Relaxed structures: Fm-3m Pb(111) on P3121 GaPO4(0001)

7 cells of Pb(111) on 4 of GaPO4(0001), with [2-31] along [2-1-10]; the film is strained by +4.3% and +4.3% in the plane and −4.8% along its normal. The learned potential PET-MAD placed the film on the substrate, for up to three pairs of terminations. DFT then relaxed up to 6 Å on each side of the interface, with the rest of the substrate held and the rest of the film rigid, and the same atoms of each slab alone.

The interface (Ga24O96P24Pb35), relaxed in r2SCAN+rVV10:
179
Lattice="-4.8423 8.3872 0 -4.8423 -8.3872 0 0 0 48" pbc="T T F"
O -3.885 -2.095 6.843
O -1.464 2.099 6.843
O -6.316 2.332 7.096
O -3.895 6.525 7.096
O -4.115 -6.561 8.125
P -5.679 -6.438 8.142
O -1.693 -2.368 8.125
P -3.258 -2.245 8.142
Ga -7.645 3.088 8.111
Ga -5.223 7.281 8.111
O -6.507 -2.677 8.211
O -4.086 1.517 8.211
P -7.957 -2.513 8.302
P -5.536 1.681 8.302
O -3.637 -3.768 8.783
O -6.322 0.438 8.768
O -1.215 0.425 8.783
O -3.901 4.631 8.768
O -6.059 -5.518 9.328
O -3.638 -1.324 9.328
O -8.521 -1.362 9.404
O -6.099 2.831 9.404
Ga -5.096 -4.139 10.022
Ga -2.675 0.055 10.022
Ga -7.442 -0.014 10.112
Ga -5.021 4.179 10.112
O -6.072 -2.844 10.796
O -8.468 1.325 10.796
O -3.651 1.35 10.796
O -6.047 5.518 10.796
O -4.105 -4.752 11.5
O -1.684 -0.558 11.5
O -6.518 -0.537 11.594
O -4.097 3.657 11.594
P -3.514 -6.086 11.983
P -5.935 -1.893 11.983
P -1.093 -1.892 11.983
P -3.514 2.301 11.983
O -4.468 -1.696 12.376
O -6.889 2.497 12.376
O -2.047 2.497 12.376
O -4.468 6.691 12.376
O -4.245 -6.685 13.188
O -6.666 -2.492 13.188
O -1.823 -2.492 13.188
O -4.245 1.702 13.188
Ga -3.517 -2.295 13.821
Ga -5.938 1.898 13.821
Ga -1.096 1.898 13.821
Ga -3.517 6.092 13.821
O -4.194 -3.86 14.454
O -6.615 0.333 14.454
O -1.773 0.333 14.454
O -4.194 4.527 14.454
O -5.982 -5.366 15.267
O -8.403 -1.172 15.267
O -3.561 -1.172 15.267
O -5.982 3.021 15.267
P -5.078 -4.194 15.66
P -7.499 0 15.66
P -2.657 0 15.66
P -5.078 4.194 15.66
O -5.982 -3.021 16.053
O -8.403 1.172 16.053
O -3.561 1.172 16.053
O -5.982 5.366 16.053
O -4.194 -4.527 16.866
O -6.615 -0.333 16.866
O -1.773 -0.333 16.866
O -4.194 3.86 16.866
Ga -3.517 -6.092 17.499
Ga -5.938 -1.898 17.499
Ga -1.096 -1.898 17.499
Ga -3.517 2.295 17.499
O -4.245 -1.702 18.132
O -6.666 2.492 18.132
O -1.823 2.492 18.132
O -4.245 6.685 18.132
O -4.468 -6.691 18.945
O -6.889 -2.497 18.945
O -2.047 -2.497 18.945
O -4.468 1.696 18.945
P -3.514 -2.301 19.337
P -5.935 1.893 19.337
P -1.093 1.892 19.337
P -3.514 6.086 19.337
O -4.077 -3.67 19.73
O -6.498 0.524 19.73
O -1.656 0.524 19.73
O -4.077 4.718 19.73
O -6.089 -5.562 20.543
O -8.51 -1.369 20.543
O -3.668 -1.369 20.543
O -6.089 2.825 20.543
Ga -5.072 -4.194 21.176
Ga -7.493 0 21.176
Ga -2.65 0 21.176
Ga -5.072 4.194 21.176
O -6.089 -2.825 21.809
O -8.51 1.369 21.809
O -3.668 1.369 21.809
O -6.089 5.562 21.809
O -4.077 -4.718 22.622
O -6.499 -0.524 22.622
O -1.656 -0.524 22.622
O -4.077 3.67 22.622
P -3.512 -6.084 23.017
P -5.96 -1.903 23.029
P -1.096 -1.894 23.022
P -3.505 2.302 23.013
O -6.884 2.524 23.405
O -2.032 2.486 23.393
O -4.474 6.676 23.435
O -4.498 -1.713 23.472
O -4.247 -6.68 24.225
O -6.719 -2.526 24.204
O -1.837 -2.48 24.236
O -4.23 1.711 24.232
Ga -5.929 1.902 24.828
Ga -5.939 -6.481 24.853
Ga -3.513 -2.309 24.887
Ga -3.544 6.067 24.892
O -6.661 0.314 25.323
O -1.738 0.32 25.494
O -4.211 4.503 25.544
O -4.02 -3.913 25.581
O -6.073 -5.238 26.191
O -8.405 -1.166 26.312
O -3.624 -1.085 26.333
O -5.962 2.935 26.359
P -7.501 0.045 26.587
P -5.103 -4.144 26.666
P -2.585 0.059 26.747
P -5.099 4.18 26.755
O -5.892 -2.836 26.884
O -8.357 1.227 27.028
O -3.457 1.271 27.105
O -6.05 5.294 27.163
O -6.499 -0.24 27.737
Ga -5.069 -1.468 27.906
O -1.752 -0.359 27.934
O -4.469 -4.53 28
O -4.248 3.824 27.993
Pb -7.558 2.617 28.594
Ga -3.229 2.355 28.661
Pb -5.742 6.336 29.219
Pb -6.703 -3.674 30.254
Pb -3.985 -1.796 30.381
Pb -7.635 -0.44 30.395
Pb -0.835 1.337 30.409
Pb -4.806 1.267 30.763
Pb -7.239 1.928 32.819
Pb -3.989 4.143 32.85
Pb -5.446 -5.122 32.938
Pb -6.167 -1.867 33.05
Pb -2.801 0.584 32.958
Pb -2.252 -3.146 33.052
Pb -4.57 7.547 33.06
Pb -4.566 -3.59 35.704
Pb -8.025 -2.391 35.704
Pb -1.799 -1.193 35.704
Pb -5.258 0.005 35.704
Pb -8.717 1.203 35.704
Pb -2.491 2.401 35.704
Pb -5.95 3.599 35.704
Pb -3.182 -5.186 38.502
Pb -6.641 -3.988 38.502
Pb -3.874 -1.591 38.502
Pb -7.333 -0.393 38.502
Pb -1.107 0.805 38.502
Pb -4.566 2.003 38.502
Pb -5.257 5.598 38.502
Pb -5.261 -5.593 41.109
Pb -2.494 -3.196 41.109
Pb -5.952 -1.998 41.109
Pb -3.185 0.398 41.109
Pb -6.644 1.596 41.109
Pb -3.877 3.993 41.109
Pb -4.569 7.587 41.109

The strained slab of Fm-3m Pb(111) alone (Pb35), relaxed in r2SCAN+rVV10:
35
Lattice="-4.8423 8.3872 0 -4.8423 -8.3872 0 0 0 24" pbc="T T F"
Pb -3.164 -4.817 6.682
Pb -6.629 -3.636 6.681
Pb -3.853 -1.249 6.685
Pb -7.307 -0.06 6.691
Pb -1.105 1.143 6.692
Pb -4.558 2.359 6.686
Pb -5.245 5.94 6.682
Pb -5.276 -5.289 9.213
Pb -2.508 -2.893 9.225
Pb -5.966 -1.7 9.223
Pb -3.213 0.701 9.218
Pb -6.669 1.902 9.213
Pb -3.893 4.294 9.22
Pb -4.588 7.886 9.216
Pb -4.608 -3.379 11.98
Pb -8.067 -2.181 11.98
Pb -1.841 -0.983 11.98
Pb -5.3 0.215 11.98
Pb -8.758 1.414 11.98
Pb -2.533 2.612 11.98
Pb -5.991 3.81 11.98
Pb -3.224 -4.976 14.777
Pb -6.683 -3.777 14.777
Pb -3.916 -1.381 14.777
Pb -7.374 -0.183 14.777
Pb -1.149 1.015 14.777
Pb -4.607 2.213 14.777
Pb -5.299 5.808 14.777
Pb -5.303 -5.382 17.385
Pb -2.535 -2.986 17.385
Pb -5.994 -1.788 17.385
Pb -3.227 0.609 17.385
Pb -6.686 1.807 17.385
Pb -3.919 4.203 17.385
Pb -4.611 7.798 17.385
